Relaxed structures from a DFT study of Ru substituting for Co at the Σ11 (113)[1-10] symmetric tilt grain boundary in fluorite CoSi2

They can include metastable forms and reference structures, such as a clean host or a free molecule. Learned potentials proposed many of the starting structures, and made any amorphous part.

A bicrystal and its third vector (Co59RuSi120), relaxed in r2SCAN:
180
Lattice="9.3966 6.233 0.0016 -5.638 6.233 0.002 -0.0006 0.0071 24.2014" pbc="T T T"
Si -1.751 3.028 0.036
Si 1.753 2.997 0.039
Si 3.632 9.23 0.039
Si 0.127 9.261 0.039
Si -3.772 4.721 1.103
Si 3.744 4.721 1.104
Si 0.014 4.785 1.132
Si 1.893 11.017 1.136
Si -1.888 6.444 1.387
Si 5.629 6.444 1.383
Si 0.011 0.155 1.489
Si 1.889 6.388 1.493
Co -1.871 4.111 2.03
Co 5.646 4.111 2.031
Co 1.87 4.046 2.055
Co 3.751 10.279 2.055
Si 1.884 1.769 2.295
Si -0.001 8.034 2.29
Si 3.763 8.001 2.294
Si 7.517 8.034 2.289
Si -0.011 3.494 3.292
Si 3.77 3.489 3.275
Si 1.868 9.727 3.294
Si 5.65 9.723 3.277
Co -0.001 1.216 3.484
Co -1.873 7.443 3.458
Co 1.876 7.45 3.487
Co 5.644 7.443 3.454
Si 1.875 5.196 4.047
Si 3.758 11.429 4.048
Si -1.877 5.203 4.053
Si 5.639 5.203 4.054
Si -3.751 6.881 4.732
Si 3.767 6.879 4.726
Si 7.514 6.895 4.748
Si -0.005 6.893 4.752
Co -3.755 4.63 5.249
Co 3.756 4.627 5.245
Co -0.002 4.639 5.262
Co 1.879 10.872 5.263
Si 5.643 8.557 5.548
Si -0.005 2.332 5.555
Si -1.876 8.557 5.552
Si 1.871 8.565 5.558
Si -1.88 4.065 6.445
Si 1.88 4.055 6.434
Si 5.635 4.057 6.435
Si 3.762 10.287 6.429
Co 1.88 1.747 6.735
Co 3.758 7.979 6.726
Co -0.004 7.996 6.774
Co 7.517 7.999 6.769
Si -3.765 5.738 7.245
Si 3.744 5.737 7.238
Si 0.005 5.741 7.256
Si 7.522 5.743 7.255
Si 1.885 7.421 7.949
Si 0.003 1.196 7.959
Si -1.886 7.431 7.969
Si 5.633 7.428 7.957
Co -1.883 5.197 8.512
Co 1.881 5.176 8.511
Co 5.626 5.188 8.484
Co 3.76 11.41 8.503
Si -1.883 2.903 8.739
Si 1.891 2.864 8.681
Si -0.007 9.134 8.749
Si 3.765 9.094 8.672
Si -3.679 4.608 9.701
Si -0.071 4.637 9.684
Si 3.834 4.604 9.696
Si 1.805 10.844 9.663
Co 0.036 2.361 9.997
Co -1.904 8.53 10.032
Co 5.613 8.535 10.005
Co 1.912 8.553 9.991
Si -0.009 0.069 10.462
Si 1.858 6.293 10.497
Si -1.872 6.159 10.619
Si 5.615 6.181 10.562
Co 1.88 4.024 10.782
Co 3.777 10.22 10.759
Si 1.875 1.561 10.967
Si 3.764 7.795 10.963
Si 0.01 7.95 10.966
Si 7.524 7.999 10.964
Ru 7.573 5.631 12.039
Co 0.07 5.664 12.023
Si 3.631 3.245 12.135
Si 0.112 3.261 12.134
Co -3.805 5.603 12.075
Co 3.662 5.623 12.083
Si 1.957 9.423 12.136
Si 5.545 9.468 12.131
Si 1.86 1.488 13.234
Si 3.745 7.723 13.239
Si 0.015 7.771 13.207
Si 7.518 7.83 13.217
Si -1.873 6.053 13.486
Si 1.864 6.1 13.599
Si 5.615 6.077 13.55
Si 3.77 12.361 13.654
Co -1.887 8.388 14.13
Co 0.009 2.234 14.167
Co 1.886 8.417 14.177
Co 5.616 8.417 14.151
Si -3.767 4.481 14.399
Si -0.004 4.507 14.398
Si 3.761 4.464 14.398
Si 1.878 10.708 14.426
Si -1.894 2.78 15.395
Si 1.895 2.772 15.403
Si -0.013 9.004 15.387
Si 3.757 9.012 15.409
Co 1.885 5.046 15.599
Co 5.624 5.048 15.592
Co -1.886 5.061 15.562
Co 3.764 11.286 15.63
Si -0.003 1.074 16.161
Si -1.882 7.301 16.163
Si 1.881 7.295 16.175
Si 5.636 7.296 16.162
Si -0.009 5.615 16.837
Si 7.505 5.618 16.844
Si -3.749 5.605 16.869
Si 3.758 5.601 16.872
Co 1.881 1.629 17.372
Co -0.004 7.866 17.366
Co 3.759 7.857 17.378
Co 7.512 7.871 17.365
Si -1.885 3.944 17.662
Si 1.884 3.933 17.671
Si 5.63 3.935 17.673
Si 3.765 10.162 17.681
Si -0.003 2.209 18.546
Si 1.875 8.443 18.549
Si -1.879 8.435 18.56
Si 5.637 8.435 18.56
Co -0.002 4.518 18.842
Co -3.753 4.5 18.89
Co 3.756 4.498 18.893
Co 1.878 10.75 18.851
Si -3.766 6.757 19.368
Si 0.006 6.76 19.363
Si 3.751 6.755 19.371
Si 7.524 6.76 19.36
Si -1.872 5.071 20.075
Si 1.87 5.071 20.072
Si 5.642 5.07 20.074
Si 3.754 11.304 20.071
Co -0.001 1.087 20.622
Co -1.878 7.307 20.624
Co 1.877 7.32 20.625
Co 5.64 7.307 20.624
Si -0.008 3.402 20.79
Si 1.871 9.635 20.796
Si 3.763 3.363 20.861
Si 5.644 9.597 20.861
Si 1.949 1.639 21.796
Si -0.08 7.894 21.818
Si 3.828 7.872 21.796
Si 7.439 7.894 21.814
Co 1.846 3.921 22.116
Co -1.853 3.974 22.13
Co 5.663 3.974 22.132
Co 3.727 10.155 22.116
Si 1.902 6.201 22.6
Si 3.782 12.434 22.602
Si -1.892 6.343 22.727
Si 5.626 6.343 22.725
Co -0.004 2.241 22.89
Co 1.875 8.475 22.894
Si -3.766 4.541 23.072
Si 3.75 4.542 23.074
Si -0.001 4.71 23.069
Si 1.878 10.943 23.073
Co -3.833 6.841 24.13
Co 3.682 6.841 24.127
Co 0.059 6.902 24.179
Co 7.576 6.902 24.178

A bicrystal and its third vector (Co29RuSi60), relaxed in r2SCAN:
90
Lattice="7.5173 0 -0.0008 1.8793 6.233 0.0035 -0.0026 0.0144 24.2377" pbc="T T T"
Si 1.753 2.991 0.041
Si 5.766 3.021 0.039
Si 3.743 4.712 1.106
Si 7.53 4.776 1.136
Si 3.748 0.203 1.386
Si 7.527 0.148 1.494
Co 5.645 4.103 2.033
Co 1.869 4.039 2.057
Si 1.882 1.761 2.296
Si 5.636 1.793 2.291
Si 3.769 3.481 3.278
Si 7.505 3.487 3.297
Co 3.763 1.202 3.456
Co 7.514 1.21 3.487
Si 1.876 5.19 4.049
Si 5.639 5.195 4.056
Si 1.887 0.638 4.732
Si 5.633 0.654 4.752
Co 3.758 4.62 5.248
Co 7.516 4.632 5.267
Si 3.763 2.316 5.552
Si 7.511 2.325 5.561
Si 1.881 4.045 6.433
Si 5.635 4.052 6.441
Co 1.88 1.737 6.736
Co 5.636 1.756 6.775
Si 3.748 5.728 7.242
Si 7.522 5.733 7.262
Si 3.754 1.191 7.969
Si 7.521 1.182 7.956
Co 1.883 5.166 8.51
Co 5.627 5.187 8.496
Si 1.891 2.854 8.68
Si 5.634 2.895 8.748
Si 3.835 4.6 9.699
Si 7.444 4.616 9.671
Co 3.737 2.301 10.025
Co 7.557 2.33 9.992
Si 7.51 0.058 10.474
Si 5.612 6.178 10.579
Co 1.898 3.983 10.77
Si 1.88 1.56 10.977
Si 5.649 1.752 10.975
Co 3.67 5.629 12.106
Ru 7.571 5.629 12.054
Si 7.583 3.188 12.15
Si 3.658 3.252 12.15
Si 5.641 1.597 13.238
Si 1.861 1.506 13.259
Si 5.613 6.083 13.572
Si 1.886 6.125 13.684
Co 3.738 2.194 14.166
Co 7.525 2.207 14.21
Si 3.752 4.488 14.432
Si 7.516 4.492 14.451
Si 1.882 2.787 15.44
Si 5.622 2.784 15.426
Co 5.624 5.063 15.619
Co 1.887 5.057 15.664
Si 3.753 1.077 16.189
Si 7.514 1.073 16.206
Si 3.764 5.61 16.914
Si 7.504 5.625 16.876
Co 1.878 1.633 17.409
Co 5.63 1.644 17.397
Si 1.882 3.936 17.718
Si 5.627 3.948 17.707
Si 3.756 2.212 18.594
Si 7.51 2.219 18.582
Co 3.756 4.507 18.934
Co 7.512 4.527 18.884
Si 1.868 0.532 19.404
Si 5.64 0.537 19.396
Si 1.868 5.08 20.108
Si 5.641 5.08 20.112
Co 3.755 1.083 20.66
Co 7.511 1.098 20.66
Si 7.505 3.411 20.829
Si 3.76 3.371 20.9
Si 1.945 1.646 21.835
Si 5.554 1.669 21.851
Co 1.842 3.93 22.153
Co 5.66 3.982 22.17
Si 1.898 6.21 22.636
Si 3.742 0.118 22.762
Co 7.509 2.25 22.929
Si 3.746 4.551 23.111
Si 7.512 4.718 23.108
Co 1.8 0.615 24.166
Co 5.693 0.675 24.215
